Computed properties of Ba3ZnCdSb4 (Cm)

Ba3ZnCdSb4 was built from Ba3Zn2P4 (C2/m; itself a constructed crystal) by replacing P by Sb, then replacing 50% of the Zn by Cd in an ordered pattern.

Structure relaxed by r2SCAN in our DFT code. Relaxed separately: PBEsol (our DFT code) and LDA+U (VASP; U = 5 eV on Zn d).

Computing times, on virtual CPUs of a shared AMD EPYC server
Method | k-points | One run
r2SCAN (our DFT code) | 5×4×5 | 2.6 min on 1 CPU
r2SCAN (VASP) | 5×4×5 | not given
PBEsol (our DFT code) | 5×4×5 | 98 s on 1 CPU
LDA+U (VASP) | 5×4×5 | not given
r2SCAN+D4+SOC (our DFT code) | 5×4×5 | 3.1 min on 2 CPUs
SCAN+rVV10 (VASP) | 5×4×5 | not given
HSE12 (our DFT code) | 3×2×3 | 2.4 min on 1 CPU
HSE06 (VASP) | 3×2×3 | not given
One run is the wall time to compute the 9-atom cell from scratch, at fixed geometry with those k-points, plus any analysis of its bands, orbitals and charges, which differs between methods. Semilocal runs correct the energies, forces and stresses of HSE12 (our DFT code) and HSE06 (VASP) for a coarse k-mesh, and a single run's time leaves them out.

Property | Method and value
Formation energy (eV/atom) | r2SCAN gives −0.941, PBEsol gives −0.778
Volume per atom (Å³) | r2SCAN gives 34.65, PBEsol gives 32.95, LDA+U gives 31.97
Bulk modulus (GPa) | PBEsol gives 36
Shear modulus (GPa) | PBEsol gives 20
Debye temperature from elasticity (K) | PBEsol gives 190

It has no band gap in r2SCAN. It has none in HSE12 or HSE06 either.

At 0 K, r2SCAN finds no imaginary vibration at the zone centre. Its r2SCAN energy of mixing from Ba3Zn2Sb4 and Ba3Cd2Sb4 in the C2/m structure is +6 meV/atom.

The crystal is monoclinic (Cm). Its primitive cell in JSON:
{"lattice_angstrom": [[0.0, 4.8483, 0.0], [-2.984, 0.0, 7.1404], [9.0054, -2.4241, 0.0074]], "species": ["Sb", "Sb", "Sb", "Sb", "Cd", "Zn", "Ba", "Ba", "Ba"], "fractional": [[0.2035, 0.1723, 0.4071], [0.7902, 0.8107, 0.5804], [0.497, 0.3192, 0.994], [0.5092, 0.6946, 0.0184], [0.3334, 0.033, 0.6669], [0.6703, 0.9623, 0.3406], [0.9991, 0.0017, 0.9982], [0.1425, 0.5972, 0.2849], [0.8548, 0.409, 0.7095]]}